Relaxed point defects in InSe2 (C2/m)

Each is one defect in a periodic cell, named by the atoms that it adds and removes. Nearby atoms may have rearranged, and its site needn't be the most stable one. Unless it was free, the lattice is the bulk crystal's, which may come from another functional.

As in place of one Se atom (AsIn16Se31, charge -1), relaxed in r2SCAN+rVV10:
48
Lattice="7.2846 -7.8182 -0.0101 7.2846 7.8182 -0.0101 -1.2399 0 11.0025" pbc="T T T"
Se 8.563 -6.036 1.444
Se 5.022 0.254 1.405
Se 4.941 -3.67 1.522
Se 8.618 -2.139 1.51
Se 8.628 1.748 1.503
Se 8.569 5.638 1.474
Se 12.299 0.228 1.565
Se 4.927 4.086 1.561
In 3.618 -1.619 2.74
In 7.261 -4.156 2.776
In 10.925 -1.681 2.802
In 7.238 -0.251 2.762
In 3.566 2.17 2.832
In 10.905 2.238 2.808
In 7.268 3.648 2.789
In 0.077 -0.25 2.894
As 2.489 0.214 4.346
Se 6.075 -6.098 4.458
Se 9.702 -3.578 4.466
Se 6.102 -2.211 4.457
Se 9.744 0.263 4.453
Se 6.132 1.704 4.454
Se 9.718 4.161 4.457
Se 6.084 5.591 4.479
Se 7.167 -5.616 6.523
Se 3.515 -4.132 6.533
Se 7.178 -1.717 6.525
Se 3.494 -0.18 6.497
Se 10.828 -0.222 6.516
Se 7.187 2.174 6.532
Se 3.534 3.704 6.512
Se 7.17 6.092 6.535
In 6.057 -3.679 8.214
In 2.447 -2.156 8.212
In 9.693 -2.178 8.19
In 6.008 0.215 8.189
In 13.333 0.234 8.193
In 2.399 1.741 8.171
In 9.677 1.732 8.187
In 6.056 4.152 8.213
Se 4.709 -5.678 9.496
Se 8.369 -4.089 9.49
Se 4.744 -1.787 9.531
Se 1.082 -0.177 9.494
Se 8.346 -0.186 9.474
Se 4.708 2.156 9.474
Se 8.369 3.741 9.486
Se 4.711 6.063 9.505

As in place of one Se atom (AsIn16Se31, charge +1), loosely relaxed in r2SCAN+rVV10:
48
Lattice="7.2846 -7.8182 -0.0101 7.2846 7.8182 -0.0101 -1.2399 0 11.0025" pbc="T T T"
Se 8.344 -5.723 1.326
Se 12.031 0.071 1.344
Se 4.823 4.058 1.315
Se 8.314 -1.836 1.458
Se 8.388 5.893 1.474
Se 4.649 -3.794 1.571
Se 8.343 1.995 1.562
Se 4.616 -0.014 1.73
In 3.418 2.148 2.44
In 10.675 -1.925 2.587
In -0.216 0.077 2.604
In 7.027 -3.838 2.716
In 10.723 1.923 2.729
In 7.036 3.964 2.802
In 7.025 0.065 2.901
In 3.25 -2.04 3.074
Se 6.069 -5.849 4.407
Se 9.744 -4.062 4.375
Se 9.736 -0.126 4.425
Se 6.036 5.89 4.449
Se 6.045 -1.97 4.532
Se 5.965 1.969 4.592
Se 9.604 3.603 4.593
As 2.058 -0.311 4.801
Se 7.709 6.148 6.07
Se 7.311 -5.744 6.403
Se 10.948 0.015 6.431
Se 3.706 3.873 6.381
Se 3.614 -0.048 6.55
Se 3.572 -3.929 6.581
Se 7.243 -1.918 6.553
Se 7.204 1.995 6.593
In 6.398 -7.734 8.036
In 9.917 -1.979 8.02
In 2.684 1.938 8.185
In 6.265 -3.91 8.252
In 9.945 1.938 8.279
In 2.657 -1.982 8.43
In 6.273 -0.036 8.374
In 6.299 3.697 8.497
Se 5.082 5.875 9.195
Se 8.649 -3.898 9.415
Se 5.01 -5.928 9.488
Se 8.657 -0.062 9.494
Se 1.297 0.02 9.524
Se 4.97 -2.019 9.645
Se 4.88 1.847 9.687
Se 8.622 3.852 9.656

As in place of one Se atom (AsIn16Se31, charge +3), loosely relaxed in r2SCAN+rVV10:
48
Lattice="7.2846 -7.8182 -0.0101 7.2846 7.8182 -0.0101 -1.2399 0 11.0025" pbc="T T T"
Se 8.452 -5.927 1.33
Se 12.037 0.176 1.331
Se 4.825 -3.821 1.355
Se 4.854 4.166 1.404
Se 8.474 5.689 1.443
Se 8.408 -2.018 1.499
Se 8.383 1.789 1.52
Se 4.694 0.141 1.785
In 7.097 7.668 2.431
In 3.439 2.303 2.558
In 7.11 -4.069 2.67
In 3.513 -1.985 2.687
In 10.742 -1.737 2.701
In 10.725 2.131 2.673
In 7.083 3.702 2.784
In 7.133 -0.174 2.967
Se 6.027 -6.131 4.292
Se 6.032 5.65 4.376
Se 9.734 -3.889 4.471
Se 6.076 -2.225 4.517
Se 9.749 0.157 4.453
Se 9.747 4.109 4.481
Se 5.989 1.771 4.577
As 1.521 0.114 5.171
Se 7.417 -5.885 6.21
Se 7.441 6.172 6.193
Se 3.48 -0.166 6.382
Se 3.712 -4.053 6.467
Se 10.933 -0.157 6.469
Se 3.594 3.695 6.532
Se 7.18 -1.883 6.58
Se 7.211 2.161 6.57
In 6.265 -7.655 8.106
In 9.883 1.831 8.142
In 9.867 -2.085 8.154
In 2.717 -2.107 8.266
In 6.29 0.162 8.389
In 2.659 1.889 8.397
In 6.266 -3.589 8.529
In 6.231 3.873 8.464
Se 4.997 5.986 9.344
Se 4.983 -5.72 9.37
Se 1.271 -0.099 9.405
Se 8.636 -0.095 9.521
Se 8.623 3.8 9.508
Se 8.613 -3.939 9.606
Se 4.884 -1.726 9.713
Se 4.901 2.006 9.743

As in place of one Se atom (AsIn16Se31, atomic moments summing to 0.6 μB), relaxed in r2SCAN+rVV10:
48
Lattice="7.2846 -7.8182 -0.0101 7.2846 7.8182 -0.0101 -1.2399 0 11.0025" pbc="T T T"
Se 4.973 0.164 1.385
Se 8.52 -6.025 1.455
Se 4.905 -3.749 1.475
Se 8.568 -2.121 1.485
Se 12.241 0.15 1.531
Se 8.571 1.787 1.484
Se 4.881 4.019 1.51
Se 8.529 5.685 1.47
In 3.607 -1.742 2.702
In 7.214 -0.219 2.75
In 7.217 -4.125 2.762
In 10.881 -1.781 2.763
In 3.56 2.058 2.769
In 10.875 2.14 2.765
In 7.21 3.69 2.766
In -0.007 -0.219 2.894
As 2.45 0.09 4.378
Se 6.067 -6.067 4.47
Se 9.747 -3.76 4.474
Se 6.124 -2.181 4.455
Se 9.756 0.163 4.466
Se 6.122 1.729 4.456
Se 9.743 4.093 4.459
Se 6.074 5.606 4.486
Se 7.207 -5.654 6.515
Se 3.568 -4.065 6.517
Se 7.234 -1.754 6.51
Se 10.86 -0.162 6.528
Se 3.53 -0.118 6.473
Se 7.223 2.149 6.517
Se 3.576 3.745 6.537
Se 7.212 6.061 6.517
In 6.14 -3.707 8.219
In 2.515 -2.102 8.23
In 9.761 -2.114 8.241
In 6.098 0.189 8.186
In 13.412 0.204 8.201
In 2.467 1.799 8.23
In 9.748 1.791 8.231
In 6.135 4.129 8.22
Se 4.795 -5.702 9.501
Se 8.44 -4.045 9.519
Se 4.82 -1.805 9.524
Se 1.16 -0.14 9.511
Se 8.416 -0.136 9.503
Se 4.801 2.122 9.482
Se 8.446 3.791 9.505
Se 4.794 6.042 9.522

As in place of one Se atom (AsIn16Se31, charge +2, atomic moments summing to 0.6 μB), loosely relaxed in r2SCAN+rVV10:
48
Lattice="7.2846 -7.8182 -0.0101 7.2846 7.8182 -0.0101 -1.2399 0 11.0025" pbc="T T T"
Se 8.361 -5.883 1.309
Se 11.973 0.147 1.314
Se 4.83 4.132 1.361
Se 8.393 5.708 1.386
Se 4.718 -3.749 1.493
Se 8.324 -1.998 1.483
Se 8.355 1.828 1.575
Se 4.634 0.098 1.784
In 7.027 7.714 2.425
In 3.387 2.267 2.484
In 10.67 -1.812 2.62
In 7.043 -4.001 2.741
In 10.747 2.066 2.73
In 7.044 3.784 2.827
In 3.292 -1.92 2.855
In 7.073 -0.102 2.966
Se 6.124 -6.025 4.391
Se 9.72 -3.907 4.418
Se 6.111 5.815 4.409
Se 9.756 0.089 4.454
Se 9.7 3.925 4.54
Se 6.044 -2.096 4.555
Se 5.985 1.888 4.616
As 2.001 -0.109 4.859
Se 7.666 6.313 6.094
Se 7.304 -5.653 6.402
Se 3.669 3.782 6.426
Se 3.636 -4.005 6.55
Se 3.658 -0.14 6.491
Se 10.952 -0.112 6.468
Se 7.247 -1.778 6.552
Se 7.219 2.192 6.605
In 6.355 -7.614 8.08
In 9.875 -2.103 8.099
In 9.916 1.793 8.248
In 2.659 1.855 8.191
In 6.259 -3.779 8.274
In 2.656 -2.101 8.353
In 6.279 0.077 8.386
In 6.257 3.789 8.581
Se 5.041 5.972 9.241
Se 4.968 -5.809 9.482
Se 8.611 -4.021 9.468
Se 8.628 -0.169 9.529
Se 1.305 -0.095 9.465
Se 4.946 -1.908 9.631
Se 8.636 3.743 9.609
Se 4.845 1.913 9.713

One interstitial H atom (HIn16Se32, charge +1), loosely relaxed in r2SCAN+rVV10:
49
Lattice="7.2846 -7.8182 -0.0101 7.2846 7.8182 -0.0101 -1.2399 0 11.0025" pbc="T T T"
Se 8.571 -1.762 1.448
Se 8.61 -5.678 1.492
Se 4.964 -4.098 1.499
Se 4.948 -0.192 1.515
Se 12.261 -0.176 1.454
Se 8.592 2.162 1.469
Se 4.969 3.706 1.454
Se 8.635 6.078 1.537
In 10.903 -2.168 2.666
In 10.9 1.737 2.732
In 7.274 -3.684 2.772
In 3.661 -2.178 2.829
In -0.024 0.247 2.806
In 7.276 0.236 2.761
In 3.631 1.746 2.789
In 7.248 4.12 2.766
Se 9.808 -4.09 4.406
Se 9.811 -0.218 4.415
Se 6.17 6.097 4.428
Se 6.151 -5.61 4.473
Se 6.171 -1.701 4.457
Se 2.485 -0.192 4.498
Se 6.153 2.191 4.463
Se 9.789 3.697 4.454
Se 3.715 4.321 6.391
Se 7.247 -6.013 6.529
Se 3.606 -3.688 6.515
Se 7.227 -2.138 6.535
Se 10.854 0.27 6.49
Se 7.233 1.758 6.528
Se 7.263 5.674 6.491
Se 3.525 0.233 6.588
In 2.705 2.405 7.991
In 13.316 -0.217 8.065
In 6.128 -4.111 8.226
In 2.51 -1.832 8.214
In 9.746 -1.709 8.172
In 6.141 -0.188 8.239
In 9.776 2.172 8.23
In 6.191 3.711 8.234
Se 8.502 -3.796 9.431
Se 1.092 0.113 9.449
Se 4.784 5.677 9.438
Se 4.808 -6.064 9.481
Se 4.815 -2.13 9.521
Se 8.453 0.18 9.517
Se 4.798 1.794 9.501
Se 8.466 4.076 9.548
H 0.719 -0.63 10.707

One interstitial H atom (HIn16Se32, atomic moments summing to 0.7 μB), relaxed in r2SCAN+rVV10:
49
Lattice="7.2846 -7.8182 -0.0101 7.2846 7.8182 -0.0101 -1.2399 0 11.0025" pbc="T T T"
Se 8.462 -5.818 1.31
Se 8.5 -1.746 1.394
Se 4.853 -0.154 1.526
Se 12.153 -0.187 1.475
Se 8.53 2.123 1.523
Se 4.896 3.73 1.461
Se 4.941 -4.099 1.555
Se 8.578 6 1.562
In 7.336 -3.742 2.743
In 10.783 -2.187 2.706
In 3.434 1.795 2.726
In 3.619 -2.17 2.844
In -0.112 0.196 2.765
In 7.182 0.195 2.785
In 10.847 1.731 2.795
In 7.159 4.077 2.816
Se 9.619 -4.07 4.294
Se 6.118 -5.659 4.458
Se 6.128 -1.759 4.467
Se 2.424 -0.189 4.502
Se 9.755 -0.216 4.468
Se 6.074 2.14 4.488
Se 9.748 3.706 4.476
Se 6.123 6.08 4.462
Se 7.262 -6.031 6.504
Se 3.615 -3.734 6.521
Se 7.263 -2.133 6.516
Se 10.889 0.217 6.511
Se 7.22 1.776 6.532
Se 3.875 4.249 6.543
Se 7.27 5.693 6.506
Se 3.512 0.187 6.582
In 2.761 2.372 7.986
In 13.378 -0.211 8.126
In 6.172 -4.108 8.17
In 2.523 -1.878 8.227
In 6.187 -0.198 8.229
In 9.785 2.107 8.221
In 6.079 3.744 8.237
In 9.929 -1.801 8.269
Se 8.532 -3.866 9.434
Se 4.835 -6.031 9.473
Se 4.844 -2.142 9.499
Se 1.154 0.071 9.501
Se 8.502 0.092 9.511
Se 4.818 1.741 9.546
Se 8.443 4.006 9.502
Se 4.909 5.775 9.662
H 0.714 -0.721 10.714

One interstitial H atom (HIn16Se32, charge -1), loosely relaxed in r2SCAN+rVV10:
49
Lattice="7.2846 -7.8182 -0.0101 7.2846 7.8182 -0.0101 -1.2399 0 11.0025" pbc="T T T"
H 12.377 -0.96 0.125
Se 12.138 -0.011 1.282
Se 4.813 -3.614 1.367
Se 8.534 -6.033 1.486
Se 8.487 -2.144 1.509
Se 4.935 0.21 1.539
Se 8.612 1.766 1.545
Se 4.909 4.042 1.532
Se 8.515 5.703 1.525
In 7.062 -4.16 2.728
In 10.79 -1.837 2.806
In 3.548 -1.699 2.782
In 3.532 2.148 2.822
In 7.222 3.684 2.796
In 7.119 7.648 2.753
In 7.229 -0.241 2.858
In 10.847 2.368 2.856
Se 5.781 -6.071 4.144
Se 9.774 0.161 4.429
Se 9.733 -3.746 4.503
Se 6.102 -2.201 4.507
Se 2.45 0.184 4.508
Se 6.111 1.724 4.472
Se 9.72 4.185 4.544
Se 6.1 5.642 4.467
Se 3.665 -4.138 6.532
Se 7.272 -1.798 6.538
Se 10.918 -0.262 6.47
Se 7.28 2.092 6.499
Se 3.618 3.645 6.537
Se 7.269 6.033 6.497
Se 3.574 -0.211 6.564
Se 7.465 -5.734 6.752
In 6.191 4.048 8.128
In 6.296 -7.604 8.244
In 9.826 -2.181 8.169
In 6.125 0.15 8.186
In 9.854 1.727 8.159
In 2.583 -2.196 8.252
In 2.313 1.784 8.347
In 6.413 -3.836 8.367
Se 8.476 -0.165 9.436
Se 4.8 2.102 9.428
Se 4.885 5.999 9.406
Se 4.838 -5.754 9.538
Se 4.907 -1.874 9.499
Se 8.474 3.694 9.458
Se 1.24 -0.301 9.659
Se 8.657 -3.913 9.804

One Se vacancy (In16Se31, charge +2), relaxed in r2SCAN+rVV10:
47
Lattice="7.2846 -7.8182 -0.0101 7.2846 7.8182 -0.0101 -1.2399 0 11.0025" pbc="T T T"
Se 4.794 -4.005 1.425
Se 4.798 4.01 1.413
Se 8.43 -5.858 1.46
Se 8.392 -1.918 1.481
Se 12.022 -0.003 1.451
Se 8.393 1.928 1.482
Se 8.429 5.867 1.467
Se 4.661 -0.001 1.706
In 7.102 -3.905 2.719
In 3.471 -2.126 2.667
In -0.216 0.006 2.658
In 3.473 2.127 2.654
In 7.1 3.913 2.719
In 10.697 -1.941 2.777
In 7.1 0.005 2.841
In 10.699 1.935 2.779
Se 6.091 -5.907 4.499
Se 9.728 -3.995 4.494
Se 6.048 -2.022 4.513
Se 9.7 -0.002 4.52
Se 6.049 2.036 4.512
Se 9.73 3.989 4.499
Se 6.088 5.923 4.5
Se 7.286 -5.863 6.488
Se 3.674 -3.96 6.501
Se 7.238 -1.965 6.503
Se 3.649 0.002 6.469
Se 10.919 0.006 6.524
Se 7.235 1.967 6.504
Se 3.672 3.967 6.497
Se 7.287 5.87 6.488
In 5.888 -0.002 8.12
In 2.706 -1.877 8.161
In 9.831 -1.937 8.243
In 2.705 1.882 8.156
In 9.83 1.941 8.245
In 6.235 -3.897 8.321
In 13.555 -0.002 8.273
In 6.235 3.896 8.319
Se 8.374 0.001 9.376
Se 4.889 -5.887 9.511
Se 8.593 -3.981 9.464
Se 1.3 0.002 9.531
Se 8.592 3.981 9.465
Se 4.888 5.88 9.511
Se 4.909 -2.001 9.631
Se 4.907 1.996 9.628

One Se vacancy (In16Se31, charge -2), relaxed in r2SCAN+rVV10:
47
Lattice="7.2846 -7.8182 -0.0101 7.2846 7.8182 -0.0101 -1.2399 0 11.0025" pbc="T T T"
Se 4.775 -4.147 1.337
Se 4.653 0.112 1.27
Se 8.366 -5.651 1.525
Se 8.409 -1.8 1.548
Se 12.056 -0.099 1.51
Se 8.396 2.087 1.509
Se 4.892 4.02 1.463
Se 8.53 6.072 1.618
In 3.518 2.065 2.514
In 3.676 -2.107 2.595
In 6.898 0.127 2.732
In 7.064 -7.609 2.772
In 6.948 -3.669 2.828
In 10.696 1.816 2.793
In 10.71 -2.064 2.885
In 7.188 4.084 2.853
Se 5.651 -1.783 4.271
Se 6.07 -5.729 4.534
Se 9.759 -4.244 4.502
Se 9.669 -0.168 4.543
Se 6.065 2.138 4.482
Se 9.76 3.776 4.478
Se 6.107 6.043 4.513
Se 7.353 -6.157 6.492
Se 3.69 -3.853 6.501
Se 3.663 0.071 6.473
Se 7.287 1.718 6.472
Se 3.671 4.042 6.512
Se 7.324 5.615 6.497
Se 10.867 0.064 6.557
Se 7.451 -2.191 6.715
In 6.002 -0.226 8.023
In 2.68 -1.763 8.136
In 2.776 1.985 8.211
In 9.887 2.107 8.231
In 6.217 3.688 8.188
In 6.207 7.614 8.16
In 9.547 -1.839 8.308
In 6.46 -4.045 8.362
Se 8.534 4.124 9.415
Se 4.787 5.719 9.36
Se 4.949 -5.998 9.466
Se 1.227 0.1 9.455
Se 8.403 0.262 9.488
Se 4.899 -2.125 9.583
Se 5.01 1.839 9.608
Se 8.715 -4.003 9.73

One Se vacancy (In16Se31), loosely relaxed in r2SCAN+rVV10:
47
Lattice="7.2846 -7.8182 -0.0101 7.2846 7.8182 -0.0101 -1.2399 0 11.0025" pbc="T T T"
Se 4.893 -3.863 1.437
Se 12.136 0.143 1.445
Se 4.914 4.112 1.397
Se 8.543 -6.035 1.506
Se 8.506 -2.097 1.476
Se 8.5 1.786 1.486
Se 8.58 5.73 1.573
Se 4.752 0.106 1.716
In 3.567 2.27 2.676
In 7.141 7.623 2.73
In 7.198 -4.115 2.759
In 3.656 -1.993 2.83
In 10.824 -1.784 2.756
In 7.21 -0.192 2.847
In 10.815 2.102 2.789
In 7.175 3.72 2.766
Se 6.181 -6.084 4.484
Se 9.795 -3.802 4.474
Se 6.156 -2.191 4.476
Se 9.764 0.168 4.479
Se 6.081 1.797 4.468
Se 9.756 4.129 4.529
Se 6.095 5.683 4.457
Se 3.543 -0.121 6.391
Se 7.272 -5.589 6.537
Se 3.665 -4.138 6.54
Se 7.23 -1.692 6.549
Se 10.878 -0.183 6.543
Se 7.211 2.188 6.511
Se 7.256 6.125 6.488
Se 3.626 3.759 6.557
In 5.782 0.174 8.033
In 2.507 1.683 8.096
In 6.167 -7.581 8.186
In 2.659 -2.026 8.157
In 9.714 1.751 8.239
In 6.171 4.141 8.206
In 6.153 -3.637 8.309
In 9.753 -2.134 8.259
Se 8.278 -0.168 9.374
Se 8.503 3.841 9.428
Se 4.794 -5.698 9.464
Se 8.473 -4.127 9.47
Se 1.162 -0.163 9.497
Se 4.773 2.16 9.488
Se 4.815 6.055 9.475
Se 4.839 -1.811 9.668

One Se vacancy (In16Se31, charge -1, atomic moments summing to 0.7 μB), relaxed in r2SCAN+rVV10:
47
Lattice="7.2846 -7.8182 -0.0101 7.2846 7.8182 -0.0101 -1.2399 0 11.0025" pbc="T T T"
Se 8.342 5.782 1.264
Se 4.847 -3.915 1.393
Se 12.033 0.115 1.448
Se 8.472 -5.988 1.543
Se 8.4 1.71 1.452
Se 4.885 4.088 1.47
Se 8.444 -2.111 1.56
Se 4.666 0.081 1.754
In 3.368 -2.067 2.499
In 3.504 2.254 2.709
In 7.061 7.645 2.666
In 10.775 -1.808 2.804
In 10.698 2.085 2.767
In 7.264 3.753 2.772
In 7.093 -4.08 2.854
In 7.116 -0.2 2.92
Se 9.639 4.116 4.319
Se 6.109 5.722 4.442
Se 6.134 -6.091 4.512
Se 9.76 -3.809 4.514
Se 6.048 -2.163 4.547
Se 9.737 0.152 4.522
Se 6.075 1.852 4.489
Se 7.315 6.128 6.444
Se 7.305 -5.622 6.529
Se 7.254 -1.738 6.544
Se 10.937 -0.178 6.539
Se 3.619 -0.084 6.461
Se 7.271 2.171 6.492
Se 3.669 3.786 6.545
Se 3.818 -4.071 6.671
In 5.897 0.176 8.065
In 2.593 1.729 8.136
In 6.269 -7.607 8.206
In 9.779 -2.11 8.229
In 2.761 -2.028 8.185
In 6.263 4.133 8.164
In 6.075 -3.705 8.294
In 9.917 1.811 8.29
Se 8.474 -4.11 9.424
Se 8.375 -0.119 9.367
Se 8.562 3.84 9.444
Se 4.859 6.034 9.424
Se 1.265 -0.147 9.507
Se 4.86 2.194 9.493
Se 4.928 -5.811 9.639
Se 4.922 -1.771 9.713

One Se vacancy (In16Se31), relaxed in HSE06:
47
Lattice="7.2846 -7.8182 -0.0101 7.2846 7.8182 -0.0101 -1.2399 0 11.0025" pbc="T T T"
Se 4.902 4.114 1.421
Se 8.522 -6.024 1.535
Se 4.886 -3.877 1.457
Se 8.486 -2.086 1.515
Se 12.126 0.136 1.469
Se 8.477 1.794 1.524
Se 8.56 5.737 1.606
Se 4.736 0.104 1.775
In 3.55 2.271 2.676
In 7.116 7.637 2.744
In 7.186 -4.103 2.776
In 3.638 -2.015 2.816
In 10.807 -1.788 2.76
In 10.796 2.086 2.786
In 7.16 3.738 2.78
In 7.196 -0.178 2.868
Se 6.175 -6.06 4.492
Se 9.811 -3.811 4.47
Se 6.159 -2.18 4.486
Se 9.775 0.152 4.487
Se 6.081 1.815 4.475
Se 9.782 4.113 4.528
Se 6.093 5.704 4.471
Se 3.562 -0.117 6.418
Se 7.26 -5.599 6.525
Se 3.665 -4.138 6.523
Se 7.216 -1.712 6.533
Se 10.866 -0.171 6.536
Se 7.186 2.172 6.507
Se 3.609 3.772 6.538
Se 7.238 6.109 6.482
In 5.787 0.165 8.023
In 2.682 -2.02 8.142
In 2.539 1.697 8.103
In 6.195 -7.596 8.188
In 9.726 1.758 8.229
In 6.184 4.132 8.207
In 6.172 -3.663 8.297
In 9.768 -2.12 8.262
Se 8.281 -0.172 9.319
Se 4.802 -5.709 9.431
Se 8.489 -4.128 9.436
Se 8.525 3.848 9.389
Se 4.828 6.055 9.45
Se 1.19 -0.165 9.467
Se 4.796 2.172 9.463
Se 4.86 -1.826 9.631

One Se vacancy (In16Se31, charge -2), relaxed in HSE06:
47
Lattice="7.2846 -7.8182 -0.0101 7.2846 7.8182 -0.0101 -1.2399 0 11.0025" pbc="T T T"
Se 4.766 -4.151 1.329
Se 4.627 0.144 1.309
Se 8.357 -5.665 1.541
Se 12.046 -0.085 1.532
Se 8.379 2.064 1.528
Se 4.889 4.066 1.473
Se 8.393 -1.814 1.583
Se 8.536 6.058 1.679
In 3.505 2.114 2.505
In 3.692 -2.113 2.591
In 6.881 0.116 2.737
In 7.051 -7.62 2.78
In 6.93 -3.691 2.822
In 10.684 1.827 2.787
In 10.698 -2.046 2.889
In 7.18 4.059 2.866
Se 5.655 -1.802 4.252
Se 6.085 -5.748 4.536
Se 9.761 -4.231 4.496
Se 9.68 -0.152 4.537
Se 6.07 2.114 4.483
Se 9.781 3.785 4.471
Se 6.114 6.02 4.512
Se 7.338 -6.131 6.49
Se 3.669 -3.885 6.499
Se 3.672 0.051 6.493
Se 7.265 1.741 6.466
Se 3.648 4.018 6.501
Se 7.298 5.633 6.498
Se 10.855 0.042 6.55
Se 7.448 -2.17 6.727
In 6.01 -0.213 8.017
In 2.69 -1.781 8.139
In 2.798 1.959 8.205
In 9.889 2.086 8.235
In 6.222 3.709 8.193
In 6.221 7.642 8.168
In 9.544 -1.849 8.306
In 6.477 -4.014 8.373
Se 4.793 5.736 9.322
Se 4.962 -5.958 9.434
Se 1.242 0.086 9.437
Se 8.546 4.102 9.392
Se 8.415 0.264 9.475
Se 4.909 -2.108 9.566
Se 5.028 1.849 9.592
Se 8.745 -4.037 9.702

One Se vacancy (In16Se31, charge -1, atomic moments summing to 0.7 μB), relaxed in HSE06:
47
Lattice="7.2846 -7.8182 -0.0101 7.2846 7.8182 -0.0101 -1.2399 0 11.0025" pbc="T T T"
Se 8.329 5.816 1.291
Se 4.847 -3.944 1.401
Se 12.026 0.114 1.467
Se 8.392 1.725 1.47
Se 4.897 4.083 1.497
Se 8.46 -5.965 1.571
Se 8.423 -2.09 1.573
Se 4.645 0.053 1.811
In 3.358 -2.105 2.504
In 3.506 2.247 2.702
In 7.044 7.672 2.687
In 10.762 -1.82 2.792
In 10.681 2.075 2.771
In 7.276 3.772 2.787
In 7.085 -4.062 2.859
In 7.113 -0.18 2.925
Se 9.654 4.094 4.325
Se 6.124 5.742 4.448
Se 6.128 -6.067 4.517
Se 9.782 -3.835 4.505
Se 6.058 -2.138 4.541
Se 9.75 0.129 4.518
Se 6.089 1.878 4.483
Se 7.286 -5.644 6.521
Se 7.228 -1.76 6.538
Se 10.914 -0.153 6.534
Se 3.63 -0.076 6.471
Se 7.249 2.145 6.495
Se 3.652 3.807 6.537
Se 7.298 6.097 6.453
Se 3.813 -4.054 6.668
In 5.886 0.158 8.059
In 2.617 1.735 8.14
In 6.279 -7.63 8.203
In 9.781 -2.09 8.234
In 2.784 -2.011 8.177
In 6.266 4.101 8.177
In 6.074 -3.73 8.28
In 9.922 1.845 8.283
Se 8.389 -0.089 9.317
Se 8.477 -4.101 9.384
Se 8.573 3.875 9.425
Se 4.871 6.012 9.399
Se 1.272 -0.146 9.483
Se 4.873 2.174 9.489
Se 4.936 -5.835 9.61
Se 4.942 -1.798 9.696

One In vacancy (In23Se48, net moment 1 μB), relaxed in r2SCAN+rVV10:
71
Lattice="-6.0447 0 -10.9925 7.2846 -11.7274 -0.0101 0 -23.4547 0" pbc="T T T"
Se -4.831 -1.84 -9.571
Se -1.195 -27.462 -9.504
Se -1.257 -23.536 -9.501
Se -1.282 -19.672 -9.492
Se -4.802 -17.335 -9.545
Se -1.232 -15.687 -9.453
Se -4.825 -13.498 -9.457
Se -4.886 -9.612 -9.527
Se -1.224 -7.901 -9.474
Se -4.879 -5.701 -9.495
Se -5.055 -21.402 -9.356
Se -0.991 -11.758 -9.344
In 1.133 -30.961 -8.363
In -2.601 -9.857 -8.251
In 1.09 -27.172 -8.192
In -2.558 -25.547 -8.237
In 1.057 -23.275 -8.228
In -2.616 -21.657 -8.15
In 1.054 -19.364 -8.236
In -2.528 -17.719 -8.178
In 1.122 -15.427 -8.224
In -2.564 -5.966 -8.211
In -2.581 -13.854 -8.08
Se 0.916 -11.444 -7.916
Se 3.631 -31.387 -6.526
Se 0.088 -29.265 -6.501
Se 3.646 -27.534 -6.456
Se 0.04 -25.259 -6.491
Se 0.036 -21.328 -6.523
Se 3.697 -19.688 -6.511
Se 0.036 -17.399 -6.521
Se 3.691 -15.784 -6.515
Se 0.013 -13.572 -6.467
Se 3.645 -11.925 -6.519
Se -3.573 -11.828 -6.511
Se 4.802 -34.99 -4.496
Se 4.762 -31.114 -4.469
Se 1.2 -21.651 -4.488
Se 1.148 -17.746 -4.461
Se 1.218 -13.836 -4.459
Se -2.413 -11.517 -4.47
Se 1.155 -9.848 -4.476
Se -2.445 -7.616 -4.456
Se -2.442 -3.737 -4.461
Se 4.819 -27.178 -4.429
Se 1.189 -25.529 -4.441
Se 1.227 -5.997 -4.44
In 3.437 -9.629 -2.931
In 0.097 -23.558 -2.751
In 3.801 -21.295 -2.757
In 0.074 -19.707 -2.787
In 3.756 -17.408 -2.768
In 3.812 -13.478 -2.751
In 0.177 -8.006 -2.772
In 0.136 -4.043 -2.753
In 3.775 -29.142 -2.711
In 3.803 -25.177 -2.75
In 0.122 -15.749 -2.743
In 0.295 -11.738 -2.74
Se 5.935 -33.335 -1.634
Se 6.099 -29.415 -1.469
Se 2.448 -27.156 -1.465
Se 6.139 -25.433 -1.523
Se 2.43 -23.253 -1.497
Se 2.399 -19.392 -1.501
Se 6.083 -17.721 -1.525
Se 2.453 -15.464 -1.502
Se 6.107 -13.797 -1.469
Se 6.08 -21.598 -1.438
Se 2.442 -7.623 -1.417
Se 2.55 -11.632 -1.318
